Relaxed structures from a DFT study of the aqueous cleavage of the Si-N bond of SiF3-N(SiH3)2 (a cluster model of silicon nitride) by HF with H3O⁺; 3 further explicit waters, its parts already together

They can include metastable forms and fragments. Learned potentials proposed many of the starting structures.

The reactants' complex (4 F, 16 H, 1 N, 4 O and 3 Si atoms, charge +1, singlet), relaxed in B3LYP-D4 in a continuum of water:
28
pbc="F F F"
F 0.126 -2.843 0.005
Si -0.936 -1.703 0.31
F -0.989 -0.776 -0.983
F -2.36 -2.427 0.307
N -0.686 -0.911 1.766
Si 0.846 -0.83 2.652
Si -2.044 -0.119 2.594
F 1.908 -0.547 -0.168
O -1.199 2.329 0.199
O 2.008 -1.27 -2.422
O 0.76 0.977 -3.365
O 1.02 1.772 -0.889
H 0.47 -0.884 4.087
H 1.543 0.449 2.403
H 1.695 -1.987 2.312
H -1.531 1.113 3.232
H -3.081 0.194 1.587
H -2.602 -1.016 3.632
H 1.962 -0.927 -1.171
H -1.401 3.279 0.164
H -1.947 1.894 -0.243
H 0.103 1.998 -0.459
H 1.537 -0.546 -2.908
H 1.494 -2.081 -2.573
H 1.217 1.502 -4.043
H -0.155 0.884 -3.679
H 0.876 1.553 -1.868
H 1.367 0.926 -0.478

The products' complex (4 F, 16 H, 1 N, 4 O and 3 Si atoms, charge +1, singlet), relaxed in B3LYP-D4 in a continuum of water:
28
pbc="F F F"
F -3.572 -1.535 0.94
Si -2.385 -0.55 1.453
F -2.585 1.052 1.226
F -1.685 -0.632 -0.117
N 0.373 1.204 -0.719
Si 0.479 1.361 -2.545
Si 0.093 2.716 0.288
F -3.077 -0.455 2.977
O 1.095 -2.079 0.796
O -0.098 -2.527 -1.413
O 2.701 -0.071 0.31
O -0.947 -1.136 2.067
H 0.872 0.032 -3.043
H -0.868 1.771 -2.984
H 1.498 2.397 -2.794
H 0.036 2.268 1.689
H -1.163 3.308 -0.204
H 1.262 3.57 0.01
H 1.258 0.755 -0.372
H 0.319 -1.694 1.334
H -0.37 0.506 -0.499
H 1.758 -1.332 0.638
H -0.412 -3.437 -1.536
H -0.892 -2.001 -1.196
H 0.688 -2.331 -0.118
H 3.108 0.342 1.089
H 3.431 -0.253 -0.305
H -0.917 -1.25 3.029

An intermediate (4 F, 16 H, 1 N, 4 O and 3 Si atoms, charge +1, singlet), relaxed in B3LYP-D4 in a continuum of water:
28
pbc="F F F"
F -0.019 -1.792 0.671
Si -0.688 -0.338 1.035
F -1.429 0.392 -0.255
F -2.14 -1.096 1.415
N -0.545 0.42 2.577
Si 0.85 1.421 2.949
Si -1.817 0.169 3.764
F 0.794 0.4 0.491
O -1.081 -0.37 -2.808
O 2.046 -0.176 -1.696
O 0.811 1.284 -3.488
O 0.534 -2.27 -2.089
H 0.699 1.885 4.349
H 0.932 2.622 2.084
H 2.123 0.667 2.863
H -1.942 -1.253 4.167
H -1.454 0.948 4.972
H -3.132 0.661 3.292
H 1.639 0.104 -0.823
H -1.371 -0.04 -1.921
H -0.423 0.321 -3.161
H 0.299 -2.559 -1.187
H 1.689 0.461 -2.397
H 1.617 -1.07 -1.902
H 1.136 1.26 -4.405
H 0.665 2.222 -3.278
H -0.527 -1.204 -2.613
H 0.733 -3.069 -2.605

An intermediate (4 F, 16 H, 1 N, 4 O and 3 Si atoms, charge +1, singlet), relaxed in B3LYP-D4 in a continuum of water:
28
pbc="F F F"
F 0.908 1.635 0.369
Si 0.946 0.47 1.502
F 0.61 1.553 2.7
F 2.349 0.038 2.188
N 1.327 -0.795 0.07
Si 3.032 -0.691 -0.568
Si 0.827 -2.516 0.411
F -0.393 -0.394 1.838
O -2.42 1.018 -0.971
O -1.552 3.154 0.155
O -0.363 -0.073 -2.155
O -3.103 -0.629 0.87
H 3.843 -1.63 0.231
H 3.495 0.702 -0.43
H 2.97 -1.106 -1.984
H 1.198 -2.818 1.805
H -0.62 -2.625 0.157
H 1.596 -3.357 -0.532
H -2.332 -0.681 1.461
H 0.084 0.546 -2.756
H -1.636 0.595 -1.455
H -2.086 1.885 -0.534
H -0.59 3.035 0.239
H -1.666 3.955 -0.382
H -2.714 0.374 -0.226
H -0.595 -0.841 -2.704
H -3.832 -0.308 1.425
H 0.715 -0.496 -0.725

An intermediate (4 F, 16 H, 1 N, 4 O and 3 Si atoms, charge +1, singlet), relaxed in B3LYP-D4 in a continuum of water:
28
pbc="F F F"
F 2.648 0.913 0.326
Si 1.022 0.83 -0.029
F -0.595 0.511 -0.325
F 1.059 2.129 -1.076
N 1.477 -0.375 -1.536
Si 0.081 -1.376 -2.142
Si 2.378 0.456 -2.884
F 0.629 1.79 1.305
O 0.999 -0.703 1.05
O -3.073 0.161 1.955
O -1.861 2.294 2.173
O -1.284 -1.739 1.842
H -0.869 -0.483 -2.825
H 0.674 -2.315 -3.123
H -0.505 -2.129 -1.021
H 3.415 1.341 -2.332
H 1.381 1.166 -3.707
H 3 -0.631 -3.673
H -0.947 2.155 1.829
H 0.129 -1.079 1.39
H 2.145 -1.046 -1.128
H 1.669 -0.759 1.752
H -3.636 0.029 2.739
H -2.396 -0.595 1.93
H -2.548 1.11 2.052
H -2.256 2.979 1.608
H -1.208 -2.233 2.678
H -1.527 -2.401 1.171
